Relaxed point defects in GeAs4Se7 (P-3m1)

Each is one defect in a periodic cell, named by the atoms that it adds and removes. Nearby atoms may have rearranged, and its site needn't be the most stable one. Unless it was free, the lattice is the bulk crystal's, which may come from another functional.

One Se vacancy (As28Ge7Se48, charge +2), relaxed in r2SCAN+rVV10:
83
Lattice="7.5991 6.581 0 9.4989 -3.2905 0 -3.7996 0 -21.9571" pbc="T T T"
Se -1.911 1.091 -20.353
Se 3.769 -2.202 -20.339
Se 1.895 1.093 -20.32
Se 5.679 1.097 -20.317
Se 9.477 1.09 -20.312
Se 3.802 4.383 -20.314
Se 7.589 4.385 -20.316
As 5.721 -1.094 -18.584
As 0.026 2.198 -18.551
As 3.822 2.174 -18.586
As 7.636 2.181 -18.58
As 11.43 2.178 -18.56
As 1.924 -1.106 -18.548
As 5.709 5.453 -18.529
Se 7.573 -0.043 -17.158
Se 0.006 -0.032 -17.1
Se 3.815 -0.042 -17.144
Se 9.51 3.234 -17.13
Se 1.881 3.254 -17.135
Se 5.676 3.262 -17.127
Se 13.284 3.254 -17.137
Se 7.624 4.411 -14.5
Se 9.393 0.989 -14.269
Se 7.569 -2.169 -14.222
Se 3.806 -2.119 -14.218
Se 1.993 1.123 -14.228
Se 5.705 1.129 -14.224
Se 3.766 4.51 -14.233
As 7.599 2.153 -13.069
As 1.935 -1.063 -13.047
As 5.664 5.524 -13.038
As 5.695 -1.093 -12.695
As 9.391 -0.95 -12.673
As 3.71 2.036 -12.594
As 11.623 2.206 -12.611
Se 3.773 0.023 -11.06
Se 13.294 3.256 -11.11
Se 7.636 0 -11.02
Se 1.893 3.279 -10.983
Se -0.116 0.012 -10.676
Se 5.731 3.217 -10.689
Se 9.615 3.392 -10.639
As 7.848 -2.213 -9.166
As 1.935 1.127 -9.164
As 5.695 1.281 -9.242
As 9.473 1.161 -9.133
As 3.866 4.401 -9.113
As 11.189 4.246 -9.017
As 7.588 4.399 -8.981
Se 9.571 -1.165 -7.703
Se 7.598 2.114 -7.661
Se 3.819 2.251 -7.72
Se 1.908 -1.112 -7.613
Se 11.296 2.129 -7.63
Se 5.681 5.461 -7.626
Se -0.012 0.033 -4.854
Se 3.818 0.029 -4.872
Se 7.555 0.007 -4.873
Se 11.382 0.031 -4.86
Se 13.284 3.354 -4.87
Se 5.699 3.319 -4.846
Se 9.481 3.333 -4.85
As 5.706 1.086 -3.451
As 7.579 -2.163 -3.449
As 1.879 1.118 -3.447
As 9.527 1.13 -3.433
As 13.33 1.11 -3.413
As 7.601 4.397 -3.413
As 11.418 4.409 -3.432
Se 5.69 -1.102 -1.683
Se 9.496 -1.102 -1.687
Se 3.788 2.202 -1.673
Se 7.593 2.199 -1.665
Se 11.373 2.188 -1.697
Se 15.171 2.181 -1.676
Se 9.491 5.489 -1.666
Ge 0.021 0.01 -0.01
Ge 3.796 -0.004 -0.008
Ge 7.606 0.003 -0.007
Ge 11.413 -0.017 -0.04
Ge 5.713 3.289 -0.042
Ge 9.506 3.298 -0.031
Ge 13.306 3.298 -0.004

One Se vacancy (As28Ge7Se48, charge -2), relaxed in r2SCAN+rVV10:
83
Lattice="7.5991 6.581 0 9.4989 -3.2905 0 -3.7996 0 -21.9571" pbc="T T T"
Ge 5.697 3.276 -21.954
Ge 3.802 -0.004 -21.926
Ge 13.293 3.288 -21.943
Se 3.782 -2.217 -20.306
Se -1.931 1.074 -20.305
Se 1.874 1.068 -20.302
Se 5.662 1.064 -20.297
Se 9.469 1.06 -20.299
Se 3.779 4.36 -20.311
Se 7.581 4.357 -20.309
As 1.898 -1.104 -18.511
As 5.713 -1.121 -18.528
As -0.003 2.176 -18.484
As 3.816 2.17 -18.516
As 7.638 2.175 -18.531
As 11.406 2.178 -18.538
As 5.691 5.455 -18.541
Se -0.018 -0.075 -17.087
Se 3.767 -0.051 -17.09
Se 7.582 -0.056 -17.077
Se 1.871 3.228 -17.086
Se 5.687 3.235 -17.106
Se 9.489 3.216 -17.097
Se 13.281 3.219 -17.123
Se 3.923 -2.171 -14.425
Se 7.549 -2.218 -14.385
Se 3.828 4.369 -14.367
Se 5.633 1.146 -14.246
Se 9.455 1.16 -14.153
Se 7.684 4.334 -14.197
Se 1.824 1.126 -14.139
As 5.718 -1.065 -13.242
As 11.996 2.483 -12.93
As 5.111 5.777 -12.896
As 1.582 -0.968 -12.738
As 7.739 2.276 -12.707
As 9.707 -0.805 -12.644
As 3.828 2.034 -12.453
Se 0.009 -0.033 -11.061
Se 11.425 0.058 -11.095
Se 3.808 0.028 -10.964
Se 9.46 3.289 -10.99
Se 7.642 -0.005 -10.893
Se 5.583 3.294 -10.933
As 9.221 1.054 -9.36
As 7.86 4.449 -9.419
As 5.616 1.356 -9.346
As 2.047 1.021 -9.25
As 12.068 3.902 -9.148
As 13.258 1.589 -8.9
As 7.683 -2.224 -8.84
Se 1.86 -1.068 -7.901
Se 7.577 2.204 -7.856
Se 5.763 -1.229 -7.711
Se 9.479 -1.099 -7.713
Se 3.826 1.97 -7.731
Se 5.683 5.478 -7.553
Se 11.367 2.281 -7.517
Se -0.015 0.024 -4.857
Se 3.778 -0.01 -4.859
Se 7.563 0.027 -4.865
Se 11.37 0.013 -4.872
Se 5.673 3.296 -4.872
Se 9.457 3.319 -4.862
Se 13.29 3.31 -4.837
As 5.692 1.1 -3.455
As 9.485 1.104 -3.462
As 7.593 -2.207 -3.416
As 1.873 1.088 -3.423
As 13.291 1.111 -3.43
As 7.596 4.38 -3.436
As 11.41 4.41 -3.41
Se 9.482 -1.117 -1.654
Se 7.571 2.175 -1.659
Se 15.165 2.171 -1.659
Se 9.465 5.453 -1.654
Se 5.667 -1.128 -1.647
Se 3.775 2.172 -1.64
Se 11.377 2.162 -1.648
Ge 3.797 -0.011 0.002
Ge 11.396 -0.013 -0.009
Ge 5.69 3.268 -0.018
Ge 13.284 3.275 -0.004

One Se vacancy (As28Ge7Se48, charge -1, atomic moments summing to 0.6 μB), loosely relaxed in r2SCAN+rVV10:
83
Lattice="7.5991 6.581 0 9.4989 -3.2905 0 -3.7996 0 -21.9571" pbc="T T T"
Ge -0.003 -0.01 -21.946
Ge 3.805 0 -21.927
Ge 13.293 3.291 -21.942
Se 3.784 -2.205 -20.306
Se -1.933 1.078 -20.307
Se 1.868 1.076 -20.319
Se 5.658 1.071 -20.316
Se 9.469 1.074 -20.311
Se 3.768 4.372 -20.303
Se 7.575 4.37 -20.315
As 11.424 2.167 -18.56
As 5.688 5.459 -18.568
As 1.883 -1.111 -18.521
As 5.693 -1.132 -18.547
As 0.01 2.184 -18.507
As 3.818 2.16 -18.52
As 7.625 2.171 -18.515
Se -0.019 -0.058 -17.113
Se 3.769 -0.051 -17.103
Se 7.595 -0.035 -17.089
Se 1.879 3.236 -17.104
Se 5.678 3.219 -17.105
Se 9.451 3.238 -17.1
Se 13.276 3.224 -17.142
Se 7.562 -2.205 -14.452
Se 11.435 4.345 -14.463
Se 3.838 4.378 -14.39
Se 5.667 0.984 -14.139
Se 1.883 1.129 -14.131
Se 9.641 1.276 -14.097
Se 7.461 4.463 -14.106
As 5.684 -1.325 -13.181
As 11.733 2.317 -13.037
As 5.391 5.694 -13.017
As 1.593 -0.948 -12.704
As 9.757 -0.817 -12.637
As 3.871 1.958 -12.564
As 7.608 2.261 -12.448
Se 0.006 0.028 -11.086
Se 11.434 0.055 -11.087
Se 3.785 -0.005 -10.991
Se 5.654 3.267 -10.97
Se 9.437 3.318 -10.963
Se 7.671 0.037 -10.94
As 9.291 1.026 -9.353
As 7.858 4.461 -9.351
As 2.094 1.013 -9.286
As 5.641 1.345 -9.29
As 12.054 3.942 -9.161
As 13.268 1.67 -8.973
As 7.678 -2.196 -8.825
Se 1.863 -1.048 -7.869
Se 7.581 2.218 -7.858
Se 3.847 2.008 -7.764
Se 5.747 -1.21 -7.701
Se 9.478 -1.056 -7.73
Se 11.388 2.267 -7.559
Se 5.667 5.523 -7.572
Se 7.558 0.031 -4.85
Se 11.369 0.018 -4.862
Se 5.66 3.31 -4.855
Se 9.46 3.322 -4.85
Se -0.023 0.036 -4.838
Se 3.773 -0.005 -4.84
Se 13.282 3.319 -4.814
As 9.479 1.103 -3.46
As 7.592 -2.207 -3.391
As 1.876 1.086 -3.409
As 5.687 1.094 -3.436
As 13.296 1.105 -3.423
As 7.598 4.382 -3.422
As 11.413 4.408 -3.392
Se 9.478 -1.108 -1.651
Se 7.57 2.182 -1.663
Se 15.162 2.18 -1.657
Se 9.456 5.462 -1.659
Se 5.661 -1.115 -1.648
Se 3.774 2.182 -1.642
Se 11.368 2.173 -1.638
Ge 11.397 -0.01 -0.004
Ge 5.681 3.264 -0.014
Ge 9.497 3.269 -0.012
Ge 13.28 3.274 -0.009

One As vacancy (As27Ge7Se49, charge -3), loosely relaxed in r2SCAN+rVV10:
83
Lattice="7.5991 6.581 0 9.4989 -3.2905 0 -3.7996 0 -21.9571" pbc="T T T"
Ge -0.101 0.02 -21.876
Ge 3.822 0.016 -21.928
Ge 7.607 0.004 -21.928
Ge 3.794 6.573 -21.942
Ge 5.735 3.214 -21.842
Ge 9.54 3.372 -21.841
Se 7.584 4.394 -20.388
Se 3.784 -2.181 -20.329
Se -1.909 1.084 -20.349
Se 1.935 1.095 -20.323
Se 5.724 1.075 -20.349
Se 9.487 1.088 -20.347
Se 3.787 4.401 -20.341
As 1.988 -1.078 -18.467
As 3.73 2.045 -18.484
As -0.116 2.246 -18.487
As 7.633 2.112 -18.424
As 11.536 2.201 -18.45
As 5.638 5.482 -18.421
Se -0.087 0.008 -17.088
Se 3.729 -0.029 -17.139
Se 7.633 0.025 -17.14
Se 1.91 3.221 -17.134
Se 5.731 3.202 -17.075
Se 13.316 3.19 -17.106
Se 9.564 3.306 -17.073
Se 3.81 -2.16 -14.174
Se 7.584 -2.16 -14.172
Se 1.88 1.127 -14.167
Se 5.703 1.115 -14.177
Se 9.521 1.133 -14.172
Se 3.8 4.394 -14.166
Se 7.602 4.419 -14.171
As 1.886 -1.102 -12.718
As 5.693 -1.103 -12.714
As 9.501 -1.11 -12.715
As 3.796 2.191 -12.71
As 7.594 2.188 -12.717
As 11.379 2.185 -12.722
As 5.681 5.479 -12.716
Se -0.003 0.001 -10.983
Se 3.795 -0.004 -10.966
Se 7.595 0.007 -10.968
Se 1.9 3.286 -10.977
Se 5.699 3.283 -10.986
Se 9.495 3.292 -10.988
Se 13.306 3.294 -10.973
As 7.599 -2.185 -9.235
As 1.913 1.111 -9.232
As 5.709 1.098 -9.244
As 9.504 1.1 -9.223
As 3.804 4.393 -9.224
As 7.613 4.393 -9.218
As 11.408 4.396 -9.231
Se 5.692 -1.128 -7.78
Se 9.496 -1.115 -7.777
Se 3.794 2.17 -7.778
Se 7.596 2.164 -7.776
Se 11.401 2.166 -7.777
Se 9.497 5.448 -7.774
Se 5.701 5.457 -7.776
Se 0.029 0.033 -4.894
Se 3.792 0.031 -4.887
Se 7.574 0.026 -4.893
Se 11.41 0.064 -4.889
Se 9.497 3.307 -4.881
Se 13.285 3.329 -4.88
Se 5.704 3.356 -4.894
As 7.558 -2.134 -3.416
As 1.879 1.053 -3.419
As 5.716 1.091 -3.409
As 9.54 1.133 -3.429
As 13.279 1.087 -3.418
As 7.554 4.416 -3.429
As 11.395 4.395 -3.44
Se 5.72 -1.102 -1.754
Se 9.487 -1.104 -1.712
Se 3.815 2.211 -1.718
Se 7.585 2.193 -1.723
Se 11.368 2.188 -1.741
Se 15.209 2.196 -1.711
Se 9.5 5.517 -1.713
Ge 5.7 3.3 -0.035

One Ge vacancy (As28Ge6Se49, charge -2), relaxed in r2SCAN+rVV10:
83
Lattice="7.5991 6.581 0 9.4989 -3.2905 0 -3.7996 0 -21.9571" pbc="T T T"
Ge 9.541 3.247 -21.951
Ge 7.593 -0.005 -21.923
Ge 5.707 3.303 -21.936
Se 3.805 -2.188 -20.262
Se -1.888 1.073 -20.267
Se 1.897 1.091 -20.333
Se 5.714 1.093 -20.33
Se 9.496 1.109 -20.332
Se 3.778 4.404 -20.258
Se 7.578 4.376 -20.292
As 2.095 -1.2 -18.657
As 3.751 2.391 -18.68
As -0.172 2.046 -18.636
As 7.596 2.186 -18.561
As 5.631 -1.092 -18.47
As 11.431 2.129 -18.463
As 5.781 5.468 -18.495
Se 3.799 -0.111 -17.12
Se -0.069 0.001 -17.121
Se 7.571 -0.038 -17.116
Se 9.49 3.231 -17.116
Se 1.971 3.284 -17.128
Se 5.717 3.258 -17.124
Se 13.281 3.265 -17.089
Se 7.585 -2.165 -14.176
Se 1.897 1.116 -14.184
Se 5.695 1.112 -14.181
Se 9.504 1.112 -14.18
Se 3.817 4.416 -14.171
Se 7.603 4.416 -14.18
Se 11.397 4.403 -14.174
As 1.887 -1.117 -12.734
As 5.688 -1.119 -12.728
As 9.482 -1.11 -12.734
As 3.791 2.18 -12.726
As 7.589 2.178 -12.741
As 11.387 2.192 -12.708
As 5.667 5.465 -12.726
Se 0.007 0.005 -10.973
Se 3.797 0.008 -10.974
Se 7.601 0.003 -10.979
Se 1.9 3.291 -10.982
Se 5.697 3.287 -10.984
Se 9.501 3.282 -10.991
Se 13.291 3.284 -10.989
As 1.912 1.102 -9.258
As 7.631 -2.172 -9.242
As 5.71 1.111 -9.227
As 9.509 1.11 -9.238
As 3.818 4.397 -9.232
As 7.611 4.411 -9.238
As 11.413 4.409 -9.233
Se 1.9 -1.111 -7.792
Se 5.695 -1.126 -7.782
Se 9.482 -1.127 -7.793
Se 3.796 2.178 -7.782
Se 7.603 2.177 -7.785
Se 11.401 2.176 -7.783
Se 5.714 5.456 -7.79
Se 0.01 0.032 -4.868
Se 7.582 0.026 -4.831
Se 11.33 0.006 -4.823
Se 3.81 0.055 -4.846
Se 5.725 3.323 -4.838
Se 13.362 3.289 -4.843
Se 9.496 3.408 -4.838
As 7.521 -2.183 -3.468
As 1.868 1.158 -3.482
As 7.665 4.379 -3.486
As 5.702 1.104 -3.4
As 9.548 0.904 -3.273
As 13.461 1.252 -3.323
As 11.204 4.497 -3.303
Se 5.718 -1.086 -1.656
Se 9.524 -1.112 -1.707
Se 15.186 2.214 -1.678
Se 9.492 5.477 -1.697
Se 3.801 2.181 -1.625
Se 7.583 2.201 -1.625
Se 11.402 2.195 -1.622
Ge 3.765 0.043 -0.016
Ge 7.586 -0.009 -0.013
Ge 5.71 3.299 -0.028

One Ge vacancy (As28Ge6Se49, charge -1, atomic moments summing to 0.7 μB), relaxed in r2SCAN+rVV10:
83
Lattice="7.5991 6.581 0 9.4989 -3.2905 0 -3.7996 0 -21.9571" pbc="T T T"
Ge 7.58 0.002 -21.897
Ge 9.516 3.237 -21.906
Ge 5.709 3.291 -21.913
Se 9.508 1.12 -20.351
Se 3.792 -2.183 -20.312
Se -1.857 1.097 -20.303
Se 1.908 1.086 -20.318
Se 5.711 1.091 -20.343
Se 3.793 4.394 -20.283
Se 7.567 4.362 -20.275
As 2.138 -1.166 -18.703
As 3.75 2.408 -18.712
As -0.191 2.009 -18.613
As 7.625 2.212 -18.611
As 5.662 -1.106 -18.397
As 11.401 2.13 -18.377
As 5.776 5.441 -18.441
Se 3.812 -0.1 -17.114
Se 7.54 -0.073 -17.104
Se -0.067 -0.005 -17.095
Se 9.492 3.201 -17.1
Se 2.008 3.292 -17.095
Se 5.759 3.281 -17.136
Se 13.274 3.258 -17.024
Se 7.576 -2.16 -14.166
Se 1.898 1.12 -14.175
Se 5.688 1.121 -14.176
Se 9.489 1.108 -14.169
Se 3.822 4.418 -14.154
Se 7.61 4.413 -14.181
Se 11.383 4.409 -14.166
As 1.885 -1.116 -12.732
As 5.695 -1.118 -12.731
As 9.474 -1.104 -12.719
As 3.787 2.18 -12.713
As 7.597 2.188 -12.746
As 11.377 2.2 -12.678
As 5.649 5.454 -12.703
Se 0.011 0.012 -10.955
Se 3.796 0.011 -10.966
Se 7.596 -0.007 -10.981
Se 1.9 3.29 -10.982
Se 5.701 3.296 -10.981
Se 9.502 3.28 -10.999
Se 13.287 3.279 -11.009
As 7.65 -2.165 -9.26
As 1.921 1.091 -9.282
As 5.701 1.104 -9.218
As 9.513 1.115 -9.248
As 3.826 4.394 -9.245
As 7.604 4.409 -9.231
As 11.414 4.405 -9.23
Se 1.912 -1.118 -7.795
Se 5.687 -1.124 -7.783
Se 9.477 -1.125 -7.808
Se 3.81 2.184 -7.793
Se 7.61 2.168 -7.785
Se 11.4 2.17 -7.784
Se 5.722 5.446 -7.794
Se 0.022 0.034 -4.933
Se 11.294 0 -4.859
Se 3.805 0.089 -4.856
Se 13.363 3.292 -4.865
Se 5.757 3.359 -4.853
Se 7.541 0.006 -4.825
Se 9.484 3.394 -4.846
As 1.896 1.163 -3.572
As 7.636 4.393 -3.561
As 7.529 -2.154 -3.525
As 5.674 1.078 -3.349
As 13.483 1.283 -3.344
As 11.16 4.461 -3.259
As 9.549 0.884 -3.245
Se 5.728 -1.072 -1.681
Se 9.503 -1.103 -1.679
Se 3.79 2.17 -1.61
Se 7.586 2.2 -1.616
Se 11.391 2.204 -1.64
Se 15.154 2.193 -1.65
Se 9.507 5.476 -1.647
Ge 3.786 0.053 -0.06
Ge 5.722 3.289 -0.062
Ge 7.584 0 -0.044

One interstitial Se atom (As28Ge7Se50, charge -2), relaxed in r2SCAN+rVV10:
85
Lattice="7.5991 6.581 0 9.4989 -3.2905 0 -3.7996 0 -21.9571" pbc="T T T"
Ge 5.785 3.293 -21.83
Se 3.669 -2.325 -20.979
Se 1.953 1.05 -20.591
Se -1.865 1.097 -20.569
Se 9.549 1.11 -20.483
Se 5.814 1.12 -20.441
Se 3.853 4.314 -20.337
Se 7.628 4.443 -20.306
As 7.698 2.088 -18.775
Se 4.983 -1.541 -18.699
As 0.174 2.338 -18.734
As 3.919 2.458 -18.668
As 6.111 5.476 -18.674
As 11.771 2.578 -18.203
As 2.463 -0.985 -18.143
Se 0.1 0 -17.21
Se 7.993 0.125 -17.191
Se 5.801 3.237 -17.248
Se 1.966 3.316 -17.238
Se 9.63 3.363 -17.125
As 5.691 -1.166 -16.442
Se 3.519 0.206 -16.321
Se 13.317 2.861 -16.347
Se 9.426 1.075 -14.068
Se 7.521 4.343 -14.083
Se 7.551 -2.22 -13.994
Se 1.686 1.104 -14.047
Se 5.657 1.095 -14.021
Se 3.724 4.225 -14.022
Se 11.234 4.309 -14.024
As 7.516 2.145 -12.669
As 1.794 -1.204 -12.639
As 9.433 -1.209 -12.611
As 3.752 2.207 -12.58
As 11.213 2.151 -12.593
As 5.637 5.382 -12.562
As 5.644 -1.182 -12.478
Se -0.129 -0.066 -10.892
Se 5.594 3.212 -10.926
Se 9.436 3.228 -10.934
Se 13.237 3.241 -10.9
Se 3.705 -0.099 -10.818
Se 7.444 -0.054 -10.85
Se 11.338 -0.069 -10.829
As 7.532 -2.255 -9.189
As 5.679 0.991 -9.203
As 11.329 4.406 -9.218
As 1.842 1.094 -9.125
As 9.469 1.053 -9.071
As 3.683 4.281 -9.116
As 7.535 4.374 -9.069
Se 5.601 -1.196 -7.722
Se 9.404 -1.159 -7.693
Se 3.667 2.118 -7.695
Se 7.525 2.109 -7.697
Se 11.315 2.084 -7.691
Se 5.653 5.393 -7.688
Se 9.404 5.377 -7.685
Se 0.069 0.017 -5.082
Se 3.787 0.008 -5.073
Se 7.532 -0.021 -5.057
Se 11.396 0.001 -5.069
Se 5.74 3.32 -5.062
Se 9.507 3.286 -5.075
Se 13.331 3.253 -5.083
As 13.374 1.155 -3.676
As 7.618 -2.141 -3.648
As 1.94 0.984 -3.648
As 9.71 1.113 -3.625
As 5.839 1.152 -3.611
As 7.739 4.37 -3.622
As 11.399 4.446 -3.595
Se 5.746 -1.11 -1.971
Se 11.329 2.137 -1.993
Se 9.568 5.436 -1.995
Se 9.521 -1.161 -1.866
Se 7.603 2.211 -1.926
Se 15.157 2.15 -1.931
Se 3.836 2.177 -1.775
Ge 13.385 3.261 -0.516
Ge 0.072 0.099 -0.264
Ge 7.645 -0.044 -0.227
Ge 5.787 3.164 -0.207
Ge 11.554 0.011 -0.088
Ge 3.821 0.136 -0.139

One interstitial As atom (As29Ge7Se49, charge +3), relaxed in r2SCAN+rVV10:
85
Lattice="7.5991 6.581 0 9.4989 -3.2905 0 -3.7996 0 -21.9571" pbc="T T T"
Ge 0.029 0.001 -21.898
Se -1.907 1.043 -20.431
Se 1.894 1.118 -20.389
Se 7.622 4.368 -20.448
Se 3.796 -2.219 -20.275
Se 9.507 1.087 -20.309
Se 3.843 4.384 -20.273
Se 5.739 1.078 -20.241
As 0.217 2.234 -18.866
As 7.647 2.132 -18.647
As 3.969 2.168 -18.61
As 11.422 2.259 -18.604
As 5.497 5.407 -18.567
As 2.163 -1.216 -18.504
As 5.807 -1.025 -18.546
Se 1.863 3.172 -17.201
Se 5.66 3.246 -17.157
Se 0.032 -0.117 -17.112
Se 3.895 -0.097 -17.114
Se 7.528 0.068 -17.135
Se 13.295 3.191 -17.121
Se 9.593 3.275 -17.123
As 0.07 1.73 -15.61
Se 7.534 4.381 -14.159
Se 7.568 -2.212 -14.077
Se 3.726 -2.133 -14.065
Se 1.864 1.084 -14.064
Se 5.655 1.162 -14.086
Se 9.444 1.253 -14.108
Se 3.822 4.405 -14.146
As 7.581 2.214 -12.771
As 5.671 5.452 -12.794
As 1.799 -1.127 -12.682
As 11.209 2.245 -12.614
As 3.983 2.417 -12.608
As 5.452 -0.995 -12.541
As 9.362 -1.193 -12.272
Se 3.736 -0.032 -10.96
Se 5.62 3.316 -11.005
Se -0.083 0.005 -10.912
Se 7.552 -0.017 -10.857
Se 9.483 3.289 -10.941
Se 11.301 0.022 -10.83
Se 13.234 3.309 -10.823
As 11.412 4.393 -9.337
As 7.502 -2.099 -9.216
As 9.598 1.087 -9.191
As 3.756 4.431 -9.115
As 1.762 1.084 -9.02
As 5.627 1.136 -9
As 7.488 4.378 -8.838
Se 5.667 -1.075 -7.733
Se 9.476 -1.106 -7.7
Se 3.724 2.126 -7.653
Se 11.397 2.165 -7.746
Se 7.475 2.186 -7.594
Se 9.343 5.444 -7.646
Se 5.593 5.472 -7.634
Se 3.752 -0.012 -5.012
Se 11.418 -0.009 -4.969
Se -0.03 0.024 -4.935
Se 7.623 0.062 -4.915
Se 5.723 3.332 -4.87
Se 9.572 3.281 -4.949
Se 13.315 3.37 -4.924
As 1.941 1.083 -3.685
As 9.658 1.105 -3.578
As 11.439 4.41 -3.633
As 7.577 -2.157 -3.483
As 5.868 1.194 -3.516
As 7.636 4.483 -3.446
As 13.435 1.108 -3.346
Se 7.563 2.143 -1.763
Se 15.223 2.164 -1.812
Se 5.745 -1.116 -1.676
Se 9.513 -1.116 -1.693
Se 3.807 2.232 -1.699
Se 11.419 2.187 -1.694
Se 9.478 5.469 -1.664
Ge 7.671 -0.045 -0.282
Ge 11.452 0.007 -0.15
Ge 5.719 3.204 -0.179
Ge 0.161 0.013 -0.072
Ge 9.63 3.341 -0.061
Ge 13.315 3.373 -0.054

One interstitial Ge atom (As28Ge8Se49, charge +4), loosely relaxed in r2SCAN+rVV10:
85
Lattice="7.5991 6.581 0 9.4989 -3.2905 0 -3.7996 0 -21.9571" pbc="T T T"
Se -1.92 1.097 -20.417
Se 3.764 -2.228 -20.293
Se 1.89 1.08 -20.288
Se 5.695 1.069 -20.261
Se 3.805 4.36 -20.334
Se 7.571 4.391 -20.319
Se 9.493 1.071 -20.241
As 2.198 -1.182 -18.671
As 5.759 -0.98 -18.668
As 0.179 2.078 -18.674
As 7.543 2.411 -18.732
As 11.115 2.008 -18.61
As 5.577 5.433 -18.649
As 3.844 2.171 -18.543
Se 9.464 3.226 -17.172
Se 5.682 3.306 -17.17
Se -0.028 -0.067 -17.076
Se 3.856 -0.077 -17.149
Se 7.527 -0.034 -17.071
Se 1.836 3.172 -17.13
Se 13.302 3.209 -17.082
Ge 7.581 -2.23 -16.15
Se 1.901 1.138 -14.152
Se 3.735 -2.064 -14.124
Se 5.678 1.144 -14.12
Se 9.596 1.111 -14.133
Se 3.794 4.418 -14.131
Se 7.553 4.365 -14.11
Se 7.592 -2.123 -13.869
As 1.9 -1.091 -12.742
As 9.758 -0.933 -12.65
As 11.422 2.102 -12.667
As 3.829 2.222 -12.741
As 7.512 2.218 -12.642
As 5.402 -1.001 -12.524
As 5.718 5.307 -12.548
Se 11.419 0.058 -11.053
Se 3.734 0.021 -10.994
Se 5.708 3.264 -11.038
Se 9.469 3.303 -10.888
Se -0.05 -0.016 -10.831
Se 7.59 0.008 -10.806
Se 13.276 3.33 -10.847
As 7.626 -2.226 -9.259
As 9.399 1.133 -9.274
As 7.667 4.502 -9.31
As 11.482 4.377 -9.241
As 5.792 1.021 -9.04
As 1.868 1.122 -8.901
As 3.795 4.448 -8.913
Se 1.827 -1.09 -7.72
Se 5.673 -1.105 -7.731
Se 9.491 -1.127 -7.706
Se 7.628 2.081 -7.735
Se 11.42 2.257 -7.704
Se 5.67 5.441 -7.687
Se 3.75 2.2 -7.558
Se -0.035 0.007 -4.955
Se 3.776 0.042 -4.96
Se 7.585 0.018 -4.923
Se 11.383 0.025 -4.89
Se 5.757 3.31 -4.894
Se 9.519 3.313 -4.927
Se 13.293 3.338 -4.929
As 7.564 -2.184 -3.568
As 1.934 1.117 -3.632
As 7.628 4.4 -3.562
As 11.426 4.39 -3.565
As 9.555 1.09 -3.49
As 5.792 1.154 -3.548
As 13.325 1.146 -3.373
Se 11.411 2.187 -1.754
Se 5.705 -1.129 -1.653
Se 9.496 -1.103 -1.663
Se 3.772 2.183 -1.684
Se 7.556 2.17 -1.686
Se 15.167 2.165 -1.698
Se 9.504 5.454 -1.578
Ge 11.338 -0.056 -0.162
Ge 7.628 -0.029 -0.175
Ge 13.334 3.292 -0.153
Ge 3.823 0.035 -0.103
Ge 5.7 3.271 -0.124
Ge 0.118 -0.044 -0.042
Ge 9.491 3.337 -0.032

One interstitial Ge atom (As28Ge8Se49, charge +2), loosely relaxed in r2SCAN+rVV10:
85
Lattice="7.5991 6.581 0 9.4989 -3.2905 0 -3.7996 0 -21.9571" pbc="T T T"
Ge 0.01 -0.003 -21.909
Se -1.895 1.06 -20.432
Se 1.906 1.115 -20.368
Se 7.63 4.375 -20.42
Se 3.798 -2.211 -20.251
Se 9.519 1.097 -20.311
Se 3.828 4.356 -20.346
Se 5.758 1.087 -20.224
As 0.257 2.241 -18.871
As 4.014 2.214 -18.658
As 7.657 2.154 -18.621
As 11.454 2.264 -18.606
As 2.137 -1.207 -18.502
As 5.777 -1.037 -18.506
As 5.666 5.513 -18.44
Se 1.878 3.198 -17.213
Se 5.697 3.274 -17.155
Se 0 -0.121 -17.095
Se 3.883 -0.1 -17.115
Se 7.489 0.088 -17.07
Se 13.329 3.22 -17.078
Se 9.607 3.271 -17.123
Ge -0.047 2.006 -15.62
Se 2.009 0.992 -14.168
Se 7.447 4.392 -14.167
Se 5.642 1.159 -14.125
Se 9.428 1.244 -14.133
Se 3.712 4.381 -14.138
Se 11.382 4.386 -14.07
Se 7.517 -2.197 -14.013
As 7.499 2.27 -12.826
As 1.924 -1.017 -12.679
As 11.282 2.188 -12.677
As 3.859 2.253 -12.717
As 5.641 5.328 -12.67
As 5.552 -1.127 -12.572
As 9.266 -1.173 -12.28
Se 3.708 -0.052 -11.003
Se 5.606 3.284 -11.028
Se -0.082 -0.004 -10.918
Se 7.56 -0.017 -10.906
Se 13.224 3.307 -10.87
Se 11.306 0 -10.829
Se 9.474 3.271 -10.84
As 11.33 4.359 -9.41
As 9.623 1.118 -9.281
As 7.542 -2.103 -9.134
As 1.75 1.052 -9.083
As 3.769 4.411 -9.133
As 7.495 4.361 -8.969
As 5.646 1.136 -8.869
Se 11.401 2.148 -7.783
Se 9.48 -1.162 -7.709
Se 5.694 -1.053 -7.683
Se 9.352 5.414 -7.713
Se 5.595 5.495 -7.677
Se 3.723 2.143 -7.628
Se 7.483 2.214 -7.6
Se 3.772 0.004 -4.989
Se 9.568 3.287 -4.964
Se -0.032 0.006 -4.932
Se 11.409 -0.01 -4.932
Se 7.64 0.074 -4.916
Se 5.707 3.337 -4.864
Se 13.3 3.371 -4.936
As 1.968 1.102 -3.619
As 9.627 1.115 -3.558
As 11.437 4.391 -3.644
As 7.583 -2.182 -3.493
As 5.857 1.188 -3.519
As 7.596 4.498 -3.476
As 13.387 1.092 -3.309
Se 15.214 2.159 -1.79
Se 5.747 -1.107 -1.681
Se 9.514 -1.112 -1.708
Se 3.78 2.21 -1.728
Se 7.574 2.155 -1.732
Se 11.436 2.194 -1.686
Se 9.474 5.468 -1.639
Ge 7.667 -0.031 -0.297
Ge 11.461 -0.009 -0.152
Ge 0.159 0.009 -0.054
Ge 5.781 3.264 -0.073
Ge 9.605 3.353 -0.011
Ge 13.314 3.385 -0.043
